Relaxed structures: R-3m RbHoS2(0001) on Fddd RuGa2(001)

4 cells of RbHoS2(0001) on 3 of RuGa2(001), with [11-20] along [010]; the film is strained by +1.5% and +1.4% in the plane and −1.1% along its normal. The learned potential PET-MAD placed the film on the substrate, for up to three pairs of terminations. DFT then relaxed up to 6 Å on each side of the interface, with the rest of the substrate held and the rest of the film rigid, and the same atoms of each slab alone.

The interface (66 Ga, 12 Ho, 12 Rb, 33 Ru and 24 S atoms), relaxed in r2SCAN+rVV10:
147
Lattice="7.0631 4.0816 0 -7.0696 4.0816 0 0 0 60.48" pbc="T T F"
Ga -1.219 3.422 6.58
Ga 3.492 3.422 6.58
Ga -3.503 4.741 6.582
Ga 1.208 4.741 6.582
Ga 5.919 4.741 6.582
Ga 1.133 7.504 6.58
Ru 1.173 2.041 6.804
Ru -1.186 6.122 6.804
Ru 3.525 6.122 6.804
Ga -4.717 2.746 8.854
Ga -0.007 2.746 8.854
Ga 4.704 2.746 8.854
Ru -2.362 4.079 8.936
Ru 2.349 4.079 8.936
Ru 7.06 4.079 8.936
Ga -4.723 5.417 8.853
Ga -0.012 5.417 8.853
Ga 4.699 5.417 8.853
Ga -0.023 1.357 11.042
Ga -2.335 2.723 11.041
Ga 2.375 2.723 11.041
Ga -2.381 5.439 11.042
Ga 2.329 5.439 11.042
Ga 0.017 6.804 11.041
Ru -4.715 4.082 11.077
Ru -0.004 4.082 11.077
Ru 4.707 4.082 11.077
Ga 1.195 0.69 13.211
Ru -1.179 2.041 13.211
Ru 3.532 2.041 13.211
Ga -3.553 3.391 13.211
Ga 1.157 3.391 13.211
Ga 5.868 3.391 13.211
Ga -1.164 4.772 13.211
Ga 3.547 4.772 13.211
Ru 1.173 6.122 13.211
Ga -1.161 0.691 15.378
Ru -3.535 2.041 15.378
Ru 1.176 2.041 15.378
Ga -1.198 3.391 15.378
Ga 3.513 3.391 15.378
Ga -3.519 4.772 15.378
Ga 1.192 4.772 15.378
Ru -1.183 6.122 15.378
Ga 1.154 7.473 15.378
Ru 0 0 17.545
Ga 2.337 1.35 17.545
Ga -4.695 2.731 17.545
Ga 0.016 2.731 17.545
Ga 4.726 2.731 17.545
Ru -2.359 4.082 17.545
Ru 2.352 4.082 17.545
Ga -0.022 5.432 17.545
Ga 4.689 5.432 17.545
Ga -0.019 1.35 19.712
Ga -2.34 2.731 19.712
Ga 2.371 2.731 19.712
Ru -4.714 4.082 19.712
Ru -0.003 4.082 19.712
Ru 4.708 4.082 19.712
Ga -2.377 5.432 19.712
Ga 2.334 5.432 19.712
Ga 0.012 6.813 19.712
Ga 1.195 0.69 21.879
Ru -1.179 2.041 21.879
Ru 3.532 2.041 21.879
Ga -3.553 3.391 21.879
Ga 1.157 3.391 21.879
Ga 5.868 3.391 21.879
Ga -1.164 4.772 21.879
Ga 3.547 4.772 21.879
Ru 1.173 6.122 21.879
Ga -1.16 0.69 24.048
Ru -3.534 2.041 24.041
Ru 1.178 2.041 24.04
Ga -1.196 3.394 24.047
Ga 3.519 3.392 24.048
Ga -3.524 4.772 24.049
Ga 1.192 4.77 24.047
Ru -1.182 6.123 24.039
Ga 1.157 7.473 24.049
Ru 0.002 0 26.199
Ga -2.373 1.37 26.223
Ga 2.338 1.384 26.233
Ga -4.693 2.713 26.226
Ga 0.014 2.704 26.222
Ru -2.357 4.087 26.194
Ru 2.353 4.079 26.194
Ga -0.017 5.461 26.222
Ga -2.34 6.78 26.232
Ru -4.708 4.084 28.304
Ru 0 4.083 28.293
Ru 4.707 4.082 28.301
Ga -2.344 2.758 28.437
Ga 2.344 5.409 28.441
Ga 0.006 1.334 28.468
Ga 2.361 2.753 28.482
Ga -2.358 5.414 28.484
Ga -0.008 6.83 28.47
Rb 0.112 3.998 31.796
Rb 3.66 6.007 31.84
S -1.053 1.947 33.946
S 2.471 3.983 33.946
S -4.577 3.959 33.967
S -1.046 6.002 33.968
Ho 1.315 1.914 35.338
Ho 4.847 3.955 35.339
Ho -2.237 3.989 35.385
Ho 1.291 6.028 35.385
S 0.129 3.961 36.827
S -3.419 6.028 36.821
S 3.66 6.002 36.825
S 0.111 8.068 36.821
Rb -1.054 1.933 39.136
Rb -4.589 3.974 39.136
Rb 2.477 3.974 39.136
Rb -1.057 6.015 39.136
S 1.3 1.932 41.459
S -2.235 3.973 41.459
S 4.832 3.973 41.459
S 1.297 6.014 41.459
Ho 0.121 3.974 42.898
Ho -3.414 6.015 42.898
Ho 3.653 6.015 42.898
Ho 0.118 8.056 42.898
S -1.055 1.933 44.34
S -4.59 3.974 44.34
S 2.476 3.974 44.34
S -1.058 6.015 44.34
Rb 1.301 1.933 46.661
Rb -2.234 3.974 46.661
Rb 4.833 3.974 46.661
Rb 1.298 6.015 46.661
S 0.109 3.988 48.962
S -3.408 5.999 48.964
S 3.641 6.029 48.962
S 0.124 8.04 48.964
Ho -1.05 1.912 50.41
Ho 2.482 3.953 50.41
Ho -4.605 3.988 50.454
Ho -1.074 6.029 50.454
S 1.294 1.94 51.872
S -2.232 3.964 51.9
S 4.826 3.981 51.872
S 1.3 6.005 51.9
Rb 0.131 3.95 53.935
Rb 3.662 5.991 53.935

The strained slab of R-3m RbHoS2(0001) alone (12 Ho, 12 Rb and 24 S atoms), relaxed in r2SCAN+rVV10:
48
Lattice="7.0631 4.0816 0 -7.0696 4.0816 0 0 0 35.84" pbc="T T F"
Rb 0.112 3.995 6.949
Rb 3.643 6.038 6.95
S -1.055 1.941 8.931
S 2.477 3.982 8.931
S -4.582 3.97 8.957
S -1.05 6.01 8.956
Ho 1.318 1.91 10.365
Ho -2.243 3.995 10.408
Ho 4.85 3.95 10.365
Ho 1.289 6.035 10.408
S 0.132 3.961 11.83
S -3.419 6.029 11.83
S 3.664 6.001 11.829
S 0.112 8.07 11.83
Rb -1.052 1.934 14.159
Rb -4.587 3.974 14.159
Rb 2.48 3.974 14.159
Rb -1.055 6.015 14.159
S 1.303 1.932 16.482
S -2.232 3.973 16.482
S 4.834 3.973 16.482
S 1.299 6.014 16.482
Ho 0.124 3.974 17.922
Ho -3.411 6.015 17.922
Ho 3.655 6.015 17.922
Ho 0.121 8.056 17.922
S -1.053 1.933 19.363
S -4.587 3.974 19.363
S 2.479 3.974 19.363
S -1.056 6.015 19.363
Rb 1.304 1.934 21.684
Rb -2.231 3.974 21.684
Rb 4.835 3.974 21.684
Rb 1.301 6.015 21.684
S 0.112 3.989 23.985
S -3.405 6 23.987
S 3.644 6.029 23.985
S 0.126 8.04 23.987
Ho -1.047 1.912 25.433
Ho 2.485 3.953 25.433
Ho -4.603 3.989 25.477
Ho -1.071 6.029 25.477
S 1.297 1.94 26.895
S -2.229 3.964 26.923
S 4.828 3.981 26.895
S 1.302 6.005 26.923
Rb 0.133 3.95 28.958
Rb 3.665 5.991 28.958
